Relaxed structures: P63mc AlN(0001)B on 6H SiC(0001)A

4 cells of AlN(0001)B on 4 of SiC(0001)A, with [2-1-10] along [11-20]; the film is strained by −0.9% and −0.9% in the plane and +0.5% along its normal. The learned potential PET-MAD placed the film on the substrate, for up to three pairs of terminations. DFT then relaxed up to 6 Å on each side of the interface, with the rest of the substrate held and the rest of the film rigid, and the same atoms of each slab alone.

The interface (36 Al, 36 C, 36 N and 36 Si atoms), relaxed in r2SCAN+rVV10:
144
Lattice="6.1485 0 0 3.0743 5.3248 0 0 0 57.6" pbc="T T F"
Si 3.073 3.55 6.942
C 1.63 2.719 7.862
C 4.513 2.717 7.86
C 3.071 5.217 7.858
C 3.07 0 7.999
Si 6.145 1.776 8.209
Si 3.071 1.676 8.558
Si 4.694 4.487 8.558
Si 7.597 4.488 8.557
C 6.148 1.775 10.263
C 3.073 1.785 10.437
C 4.599 4.431 10.436
C 7.693 4.433 10.435
Si 1.524 0.893 10.999
Si 4.623 0.894 10.999
Si 3.072 3.55 11.031
Si 6.147 3.536 10.998
C 1.537 0.887 12.895
C 4.611 0.887 12.895
C 3.074 3.55 12.895
C 6.149 3.55 12.895
Si 0 0 13.526
Si 3.074 0 13.526
Si 1.537 2.662 13.526
Si 4.611 2.662 13.526
C 0 0 15.417
C 3.074 0 15.417
C 1.537 2.662 15.417
C 4.611 2.662 15.417
Si 1.537 0.887 16.041
Si 4.611 0.887 16.041
Si 3.074 3.55 16.041
Si 6.149 3.55 16.041
C 1.537 0.887 17.927
C 4.611 0.887 17.927
C 3.074 3.55 17.927
C 6.149 3.55 17.927
Si 3.074 1.775 18.553
Si 6.148 1.775 18.553
Si 4.611 4.437 18.553
Si 7.686 4.437 18.553
C 3.074 1.775 20.438
C 6.148 1.775 20.438
C 4.611 4.437 20.438
C 7.686 4.437 20.438
Si 0 0 21.069
Si 3.074 0 21.069
Si 1.537 2.662 21.069
Si 4.611 2.662 21.069
C 0 0 22.96
C 3.074 0 22.96
C 1.537 2.662 22.96
C 4.611 2.662 22.96
Si 3.074 1.775 23.577
Si 6.149 1.775 23.585
Si 4.612 4.437 23.585
Si 7.685 4.437 23.585
C 3.075 1.775 25.447
C 6.149 1.775 25.478
C 4.612 4.438 25.478
C 7.686 4.438 25.478
Si 1.546 0.893 26.1
Si 4.603 0.893 26.1
Si 3.074 3.54 26.1
Si 6.149 3.55 26.092
C 1.585 0.915 27.975
C 4.565 0.916 27.976
C 3.075 3.496 27.976
C 6.149 3.551 28.005
Al 0.001 0.001 28.588
Si 3.075 0.025 28.556
Si 1.559 2.651 28.556
Si 4.591 2.651 28.556
N 3.075 0.005 30.38
N 1.541 2.661 30.38
N 4.609 2.661 30.38
N 0.001 0.001 30.493
Al 1.533 0.885 31.018
Al 4.617 0.885 31.018
Al 3.075 3.557 31.018
Al 6.149 3.551 30.993
N 1.546 0.893 32.903
N 4.604 0.893 32.903
N 3.075 3.542 32.903
N 6.149 3.551 32.882
Al 0.001 0.001 33.506
Al 3.075 0.002 33.52
Al 1.539 2.663 33.52
Al 4.612 2.663 33.52
N 0.001 0.001 35.403
N 3.075 0.001 35.403
N 1.538 2.663 35.403
N 4.612 2.663 35.403
Al 1.538 0.889 36.007
Al 4.612 0.889 36.007
Al 3.075 3.551 36.007
Al 6.149 3.551 36.007
N 1.537 0.89 37.902
N 4.611 0.89 37.902
N 3.074 3.552 37.902
N 6.148 3.552 37.902
Al 3.075 0.002 38.505
Al 6.149 0.002 38.505
Al 4.612 2.664 38.505
Al 7.686 2.664 38.505
N 0.001 0.001 40.4
N 3.075 0.001 40.4
N 1.538 2.663 40.4
N 4.612 2.663 40.4
Al 1.538 0.889 41.004
Al 4.612 0.889 41.004
Al 3.075 3.551 41.004
Al 6.149 3.551 41.004
N 1.537 0.89 42.899
N 4.611 0.89 42.899
N 3.074 3.552 42.899
N 6.148 3.552 42.899
Al 3.075 0.002 43.502
Al 6.149 0.002 43.502
Al 4.612 2.664 43.502
Al 7.686 2.664 43.502
N 0.001 0.001 45.397
N 3.075 0.001 45.397
N 1.538 2.663 45.397
N 4.612 2.663 45.397
Al 1.538 0.889 46.001
Al 4.612 0.889 46.001
Al 3.075 3.551 46.001
Al 6.149 3.551 46.001
N 1.538 0.888 47.907
N 4.61 0.888 47.908
N 3.075 3.549 47.907
N 6.149 3.55 47.864
Al 0.001 0.001 48.417
Al 4.649 2.684 48.538
Al 7.65 2.684 48.536
Al 6.148 5.283 48.539
N 3.07 0.036 50.393
N 6.147 0.002 50.428
N 4.583 2.65 50.394
N 1.559 2.653 50.392
Al 1.564 0.91 50.67
Al 4.579 0.907 50.667
Al 3.072 3.517 50.668

The slab of 6H SiC(0001)A alone (36 C and 36 Si atoms), relaxed in r2SCAN+rVV10:
72
Lattice="6.1485 0 0 3.0743 5.3248 0 0 0 34.56" pbc="T T F"
Si 3.073 3.55 6.609
C 1.63 2.719 7.53
C 4.513 2.717 7.527
C 3.071 5.217 7.525
C 3.07 0 7.666
Si 6.145 1.776 7.876
Si 3.071 1.676 8.225
Si 4.694 4.487 8.226
Si 7.597 4.488 8.224
C 6.148 1.775 9.93
C 3.073 1.785 10.104
C 4.599 4.431 10.103
C 7.693 4.433 10.102
Si 1.524 0.893 10.666
Si 4.623 0.894 10.666
Si 3.072 3.55 10.698
Si 6.147 3.536 10.665
C 1.537 0.887 12.562
C 4.611 0.887 12.562
C 3.074 3.55 12.562
C 6.149 3.55 12.562
Si 0 0 13.193
Si 3.074 0 13.193
Si 1.537 2.662 13.193
Si 4.611 2.662 13.193
C 0 0 15.084
C 3.074 0 15.084
C 1.537 2.662 15.084
C 4.611 2.662 15.084
Si 1.537 0.887 15.708
Si 4.611 0.887 15.708
Si 3.074 3.55 15.708
Si 6.149 3.55 15.708
C 1.537 0.887 17.594
C 4.611 0.887 17.594
C 3.074 3.55 17.594
C 6.149 3.55 17.594
Si 3.074 1.775 18.22
Si 6.148 1.775 18.22
Si 4.611 4.437 18.22
Si 7.686 4.437 18.22
C 3.074 1.775 20.105
C 6.148 1.775 20.105
C 4.611 4.437 20.105
C 7.686 4.437 20.105
Si 0 0 20.736
Si 3.074 0 20.736
Si 1.537 2.662 20.736
Si 4.611 2.662 20.736
C 0 0 22.627
C 3.074 0 22.627
C 1.537 2.662 22.627
C 4.611 2.662 22.627
Si 6.148 1.774 23.245
Si 4.61 4.438 23.245
Si 7.687 4.438 23.245
Si 3.074 1.775 23.264
C 3.074 1.774 25.13
C 6.148 1.773 25.143
C 4.609 4.438 25.143
C 7.688 4.439 25.143
Si 6.149 3.55 25.699
Si 1.522 0.879 25.802
Si 4.626 0.879 25.802
Si 3.074 3.567 25.802
C 1.54 0.889 27.685
C 4.609 0.889 27.689
C 3.075 3.547 27.689
C 6.149 3.55 27.66
Si 3.074 0.056 27.939
Si 1.585 2.634 27.939
Si 4.565 2.635 27.941

The strained slab of P63mc AlN(0001)B alone (36 Al and 36 N atoms), relaxed in r2SCAN+rVV10:
72
Lattice="6.1485 0 0 3.0743 5.3248 0 0 0 34.56" pbc="T T F"
Al 7.689 4.441 6.676
N 7.689 2.785 7.541
N 6.255 5.269 7.541
N 9.123 5.269 7.541
N 4.615 2.666 7.733
Al 1.54 0.891 7.946
Al 4.615 0.991 8.296
Al 3.164 3.504 8.296
Al 6.066 3.504 8.296
N 1.54 0.892 9.965
N 4.615 0.884 10.159
N 3.071 3.558 10.159
N 6.159 3.558 10.159
Al 0.017 0.013 10.708
Al 3.063 0.012 10.708
Al 1.541 2.65 10.708
Al 4.615 2.667 10.732
N 0.003 0.004 12.608
N 3.078 0.004 12.608
N 1.541 2.667 12.608
N 4.615 2.667 12.608
Al 1.54 0.892 13.212
Al 4.614 0.892 13.212
Al 3.077 3.554 13.212
Al 6.151 3.554 13.212
N 1.539 0.893 15.107
N 4.614 0.893 15.107
N 3.077 3.555 15.107
N 6.151 3.555 15.107
Al 0.003 0.005 15.71
Al 3.077 0.005 15.71
Al 1.54 2.668 15.71
Al 4.614 2.668 15.71
N 0.003 0.004 17.605
N 3.078 0.004 17.605
N 1.541 2.667 17.605
N 4.615 2.667 17.605
Al 1.54 0.892 18.209
Al 4.614 0.892 18.209
Al 3.077 3.554 18.209
Al 6.151 3.554 18.209
N 1.539 0.893 20.104
N 4.614 0.893 20.104
N 3.077 3.555 20.104
N 6.151 3.555 20.104
Al 0.003 0.005 20.707
Al 3.077 0.005 20.707
Al 1.54 2.668 20.707
Al 4.614 2.668 20.707
N 0.003 0.004 22.602
N 3.078 0.004 22.602
N 1.541 2.667 22.602
N 4.615 2.667 22.602
Al 1.54 0.892 23.206
Al 4.614 0.892 23.206
Al 3.077 3.554 23.206
Al 6.151 3.554 23.206
N 1.541 0.891 25.112
N 4.613 0.891 25.113
N 3.077 3.552 25.112
N 6.152 3.554 25.069
Al 0.003 0.004 25.622
Al 4.652 2.688 25.742
Al 7.653 2.687 25.74
Al 6.151 5.286 25.743
N 3.073 0.04 27.598
N 6.149 0.005 27.632
N 1.561 2.656 27.597
N 4.586 2.653 27.599
Al 1.566 0.914 27.875
Al 4.581 0.911 27.872
Al 3.074 3.52 27.873

The interface (36 Al, 36 C, 36 N and 36 Si atoms), relaxed in r2SCAN+rVV10:
144
Lattice="6.1485 0 0 3.0743 5.3248 0 0 0 57.6" pbc="T T F"
Si 7.685 4.437 6.943
C 4.613 0.781 7.867
C 2.977 3.601 7.865
C 6.244 3.606 7.869
C 1.538 0.886 7.991
Si 4.611 2.664 8.217
Si 0.088 0.048 8.561
Si 2.987 0.052 8.561
Si 1.537 2.557 8.564
C 4.617 2.662 10.268
C 7.687 2.667 10.443
C 3.074 5.32 10.441
C 6.157 5.324 10.438
Si 1.541 0.885 11.025
Si 4.615 0.898 10.995
Si 3.088 3.541 10.996
Si 6.14 3.546 10.994
C 1.537 0.887 12.895
C 4.611 0.887 12.895
C 3.074 3.55 12.895
C 6.149 3.55 12.895
Si 3.074 1.775 13.521
Si 6.148 1.775 13.521
Si 4.611 4.437 13.521
Si 7.686 4.437 13.521
C 3.074 1.775 15.406
C 6.148 1.775 15.406
C 4.611 4.437 15.406
C 7.686 4.437 15.406
Si 0 0 16.037
Si 3.074 0 16.037
Si 1.537 2.662 16.037
Si 4.611 2.662 16.037
C 0 0 17.927
C 3.074 0 17.927
C 1.537 2.662 17.927
C 4.611 2.662 17.927
Si 3.074 1.775 18.552
Si 6.148 1.775 18.552
Si 4.611 4.437 18.552
Si 7.686 4.437 18.552
C 3.074 1.775 20.437
C 6.148 1.775 20.437
C 4.611 4.437 20.437
C 7.686 4.437 20.437
Si 1.537 0.887 21.063
Si 4.611 0.887 21.063
Si 3.074 3.55 21.063
Si 6.149 3.55 21.063
C 1.537 0.887 22.948
C 4.611 0.887 22.948
C 3.074 3.55 22.948
C 6.149 3.55 22.948
Si 0 0 23.58
Si 3.075 0 23.58
Si 1.537 2.663 23.58
Si 4.611 2.662 23.572
C 4.612 2.663 25.448
C 0 0 25.479
C 3.075 0 25.479
C 1.537 2.663 25.479
Si 1.537 0.888 26.09
Si 4.612 0.898 26.099
Si 3.083 3.545 26.099
Si 6.14 3.545 26.099
C 1.538 0.888 28.004
C 4.612 0.943 27.974
C 3.122 3.523 27.974
C 6.102 3.523 27.974
Si 3.096 1.788 28.555
Si 6.128 1.788 28.554
Si 4.612 4.413 28.555
Al 7.686 4.438 28.586
N 3.079 1.778 30.379
N 6.146 1.778 30.379
N 4.612 4.434 30.379
N 7.686 4.439 30.492
Al 1.538 0.889 30.991
Al 4.612 0.882 31.016
Al 3.07 3.554 31.016
Al 6.155 3.554 31.016
N 1.538 0.889 32.879
N 4.612 0.898 32.9
N 3.083 3.547 32.9
N 6.141 3.547 32.9
Al 3.076 1.777 33.517
Al 6.149 1.777 33.517
Al 4.612 4.438 33.517
Al 7.687 4.439 33.503
N 3.075 1.776 35.401
N 6.15 1.776 35.401
N 4.612 4.439 35.401
N 7.687 4.439 35.401
Al 1.538 0.889 36.005
Al 4.612 0.889 36.005
Al 3.075 3.551 36.005
Al 6.149 3.551 36.005
N 1.537 0.888 37.9
N 4.611 0.888 37.9
N 3.074 3.55 37.9
N 6.149 3.55 37.9
Al 3.075 1.776 38.503
Al 6.149 1.776 38.503
Al 4.612 4.438 38.503
Al 7.686 4.438 38.503
N 3.075 1.776 40.398
N 6.15 1.776 40.398
N 4.612 4.439 40.398
N 7.687 4.439 40.398
Al 1.538 0.889 41.002
Al 4.612 0.889 41.002
Al 3.075 3.551 41.002
Al 6.149 3.551 41.002
N 1.537 0.888 42.897
N 4.611 0.888 42.897
N 3.074 3.55 42.897
N 6.149 3.55 42.897
Al 3.075 1.776 43.5
Al 6.149 1.776 43.5
Al 4.612 4.438 43.5
Al 7.686 4.438 43.5
N 3.075 1.776 45.395
N 6.15 1.776 45.395
N 4.612 4.439 45.395
N 7.687 4.439 45.395
Al 1.538 0.889 45.999
Al 4.612 0.889 45.999
Al 3.075 3.551 45.999
Al 6.149 3.551 45.999
N 1.538 0.889 47.862
N 4.612 0.891 47.905
N 3.076 3.552 47.905
N 6.148 3.552 47.906
Al 7.686 4.439 48.415
Al 3.039 1.756 48.533
Al 6.186 1.755 48.535
Al 4.611 4.482 48.536
N 3.096 1.787 50.39
N 6.12 1.79 50.392
N 4.608 4.404 50.391
N 7.684 4.438 50.425
Al 4.609 0.923 50.666
Al 3.101 3.529 50.668
Al 6.116 3.533 50.665

The slab of 6H SiC(0001)A alone (36 C and 36 Si atoms), relaxed in r2SCAN+rVV10:
72
Lattice="6.1485 0 0 3.0743 5.3248 0 0 0 34.56" pbc="T T F"
Si 7.685 4.437 6.612
C 4.613 0.781 7.536
C 2.977 3.601 7.534
C 6.244 3.606 7.538
C 1.538 0.886 7.66
Si 4.611 2.664 7.886
Si 0.088 0.048 8.23
Si 2.987 0.052 8.23
Si 1.537 2.557 8.233
C 4.617 2.662 9.937
C 7.687 2.667 10.112
C 3.074 5.32 10.11
C 6.157 5.324 10.107
Si 1.541 0.885 10.694
Si 4.615 0.898 10.664
Si 3.088 3.541 10.665
Si 6.14 3.546 10.663
C 1.537 0.887 12.564
C 4.611 0.887 12.564
C 3.074 3.55 12.564
C 6.149 3.55 12.564
Si 3.074 1.775 13.19
Si 6.148 1.775 13.19
Si 4.611 4.437 13.19
Si 7.686 4.437 13.19
C 3.074 1.775 15.075
C 6.148 1.775 15.075
C 4.611 4.437 15.075
C 7.686 4.437 15.075
Si 0 0 15.706
Si 3.074 0 15.706
Si 1.537 2.662 15.706
Si 4.611 2.662 15.706
C 0 0 17.597
C 3.074 0 17.597
C 1.537 2.662 17.597
C 4.611 2.662 17.597
Si 3.074 1.775 18.221
Si 6.148 1.775 18.221
Si 4.611 4.437 18.221
Si 7.686 4.437 18.221
C 3.074 1.775 20.107
C 6.148 1.775 20.107
C 4.611 4.437 20.107
C 7.686 4.437 20.107
Si 1.537 0.887 20.733
Si 4.611 0.887 20.733
Si 3.074 3.55 20.733
Si 6.149 3.55 20.733
C 1.537 0.887 22.617
C 4.611 0.887 22.617
C 3.074 3.55 22.617
C 6.149 3.55 22.617
Si 7.686 2.668 23.241
Si 6.153 5.322 23.24
Si 9.218 5.322 23.241
Si 4.611 2.662 23.26
C 4.612 2.663 25.132
C 7.686 2.665 25.144
C 6.151 5.323 25.144
C 9.219 5.322 25.144
Si 1.536 0.887 25.692
Si 4.611 0.871 25.803
Si 3.059 3.558 25.803
Si 6.164 3.559 25.803
C 1.536 0.886 27.657
C 4.611 0.891 27.689
C 3.077 3.547 27.689
C 6.144 3.547 27.684
Si 3.12 1.801 27.939
Si 6.1 1.803 27.937
Si 4.612 4.38 27.937

The interface (36 Al, 36 C, 36 N and 36 Si atoms), relaxed in r2SCAN+rVV10:
144
Lattice="6.1485 0 0 3.0743 5.3248 0 0 0 57.6" pbc="T T F"
Si 3.073 5.322 6.94
C 6.147 1.665 7.862
C 4.514 4.489 7.865
C 7.779 4.492 7.865
C 3.071 1.772 8.002
Si 6.147 3.549 8.211
Si 1.619 0.934 8.559
Si 4.524 0.938 8.558
Si 3.071 3.45 8.559
C 6.148 3.549 10.264
C 1.526 0.88 10.436
C 4.622 0.88 10.436
C 3.074 3.559 10.438
Si 4.624 2.668 11.005
Si 7.674 2.667 11.005
Si 3.074 5.323 11.04
Si 6.149 5.311 11.005
C 0 0 12.907
C 3.074 0 12.907
C 1.537 2.662 12.907
C 4.611 2.662 12.907
Si 1.537 0.887 13.531
Si 4.611 0.887 13.531
Si 3.074 3.55 13.531
Si 6.149 3.55 13.531
C 1.537 0.887 15.417
C 4.611 0.887 15.417
C 3.074 3.55 15.417
C 6.149 3.55 15.417
Si 3.074 1.775 16.043
Si 6.148 1.775 16.043
Si 4.611 4.437 16.043
Si 7.686 4.437 16.043
C 3.074 1.775 17.928
C 6.148 1.775 17.928
C 4.611 4.437 17.928
C 7.686 4.437 17.928
Si 0 0 18.559
Si 3.074 0 18.559
Si 1.537 2.662 18.559
Si 4.611 2.662 18.559
C 0 0 20.45
C 3.074 0 20.45
C 1.537 2.662 20.45
C 4.611 2.662 20.45
Si 3.074 1.775 21.074
Si 6.148 1.775 21.074
Si 4.611 4.437 21.074
Si 7.686 4.437 21.074
C 3.074 1.775 22.96
C 6.148 1.775 22.96
C 4.611 4.437 22.96
C 7.686 4.437 22.96
Si 1.537 0.888 23.583
Si 4.611 0.887 23.59
Si 3.074 3.55 23.583
Si 6.149 3.55 23.583
C 1.538 0.89 25.469
C 4.612 0.888 25.482
C 3.073 3.549 25.469
C 6.151 3.549 25.469
Si 1.538 2.663 26.09
Si 4.612 2.668 26.109
Si 3.079 5.323 26.109
Si 6.144 5.323 26.109
C 1.538 2.663 28.008
C 4.612 2.719 27.984
C 3.123 5.298 27.984
C 6.101 5.298 27.984
Si 1.538 0.865 28.559
Al 4.612 0.889 28.589
Si 3.096 3.563 28.558
Si 6.129 3.563 28.559
N 1.538 0.885 30.384
N 3.079 3.553 30.383
N 6.147 3.553 30.383
N 4.613 0.889 30.496
Al 3.081 0.004 31.02
Al 6.144 0.004 31.02
Al 1.539 2.664 30.997
Al 4.613 2.658 31.02
N 1.539 2.664 32.885
N 4.613 2.673 32.906
N 3.084 5.322 32.906
N 6.142 5.322 32.906
Al 1.539 0.888 33.523
Al 4.613 0.889 33.508
Al 3.077 3.552 33.523
Al 6.149 3.552 33.523
N 1.539 0.889 35.406
N 4.613 0.889 35.406
N 3.076 3.552 35.406
N 6.15 3.552 35.406
Al 0.001 0.002 36.011
Al 3.075 0.002 36.011
Al 1.538 2.664 36.011
Al 4.613 2.664 36.011
N 0.001 0.001 37.906
N 3.075 0.001 37.906
N 1.538 2.663 37.906
N 4.612 2.663 37.906
Al 1.538 0.888 38.509
Al 4.613 0.888 38.509
Al 3.075 3.551 38.509
Al 6.15 3.551 38.509
N 1.539 0.889 40.403
N 4.613 0.889 40.403
N 3.076 3.552 40.403
N 6.15 3.552 40.403
Al 0.001 0.002 41.007
Al 3.075 0.002 41.007
Al 1.538 2.664 41.007
Al 4.613 2.664 41.007
N 0.001 0.001 42.903
N 3.075 0.001 42.903
N 1.538 2.663 42.903
N 4.612 2.663 42.903
Al 1.538 0.888 43.506
Al 4.613 0.888 43.506
Al 3.075 3.551 43.506
Al 6.15 3.551 43.506
N 1.539 0.889 45.4
N 4.613 0.889 45.4
N 3.076 3.552 45.4
N 6.15 3.552 45.4
Al 0.001 0.002 46.004
Al 3.075 0.002 46.004
Al 1.538 2.664 46.004
Al 4.613 2.664 46.004
N 0.002 0.002 47.911
N 3.074 0.002 47.912
N 1.539 2.665 47.868
N 4.613 2.666 47.911
Al 4.613 0.89 48.42
Al 1.538 0.932 48.542
Al 3.04 3.531 48.539
Al 6.187 3.53 48.541
N 1.534 0.854 50.397
N 4.611 0.888 50.431
N 3.097 3.562 50.396
N 6.121 3.565 50.398
Al 4.609 2.698 50.671
Al 3.102 5.304 50.673
Al 6.117 5.308 50.671

The slab of 6H SiC(0001)A alone (36 C and 36 Si atoms), relaxed in r2SCAN+rVV10:
72
Lattice="6.1485 0 0 3.0743 5.3248 0 0 0 34.56" pbc="T T F"
Si 3.073 5.322 6.629
C 6.147 1.665 7.55
C 4.514 4.489 7.553
C 7.779 4.492 7.554
C 3.071 1.772 7.691
Si 6.147 3.549 7.899
Si 1.619 0.934 8.248
Si 4.524 0.938 8.247
Si 3.071 3.45 8.248
C 6.148 3.549 9.953
C 1.526 0.88 10.125
C 4.622 0.88 10.125
C 3.074 3.559 10.127
Si 4.624 2.668 10.694
Si 7.674 2.667 10.694
Si 3.074 5.323 10.728
Si 6.149 5.311 10.694
C 0 0 12.596
C 3.074 0 12.596
C 1.537 2.662 12.596
C 4.611 2.662 12.596
Si 1.537 0.887 13.22
Si 4.611 0.887 13.22
Si 3.074 3.55 13.22
Si 6.149 3.55 13.22
C 1.537 0.887 15.106
C 4.611 0.887 15.106
C 3.074 3.55 15.106
C 6.149 3.55 15.106
Si 3.074 1.775 15.732
Si 6.148 1.775 15.732
Si 4.611 4.437 15.732
Si 7.686 4.437 15.732
C 3.074 1.775 17.617
C 6.148 1.775 17.617
C 4.611 4.437 17.617
C 7.686 4.437 17.617
Si 0 0 18.248
Si 3.074 0 18.248
Si 1.537 2.662 18.248
Si 4.611 2.662 18.248
C 0 0 20.139
C 3.074 0 20.139
C 1.537 2.662 20.139
C 4.611 2.662 20.139
Si 3.074 1.775 20.763
Si 6.148 1.775 20.763
Si 4.611 4.437 20.763
Si 7.686 4.437 20.763
C 3.074 1.775 22.649
C 6.148 1.775 22.649
C 4.611 4.437 22.649
C 7.686 4.437 22.649
Si 1.537 0.886 23.273
Si 4.611 0.887 23.268
Si 3.075 3.55 23.273
Si 6.147 3.55 23.273
C 4.611 0.887 25.13
C 1.537 0.883 25.175
C 3.079 3.552 25.175
C 6.144 3.552 25.175
Si 1.537 2.663 25.71
Si 3.114 0.023 25.838
Si 6.108 0.023 25.837
Si 4.611 2.616 25.837
C 1.537 2.663 27.682
C 4.612 2.669 27.697
C 3.08 5.322 27.697
C 6.143 5.322 27.695
Si 1.538 0.823 27.902
Si 3.129 3.582 27.904
Si 6.093 3.583 27.901
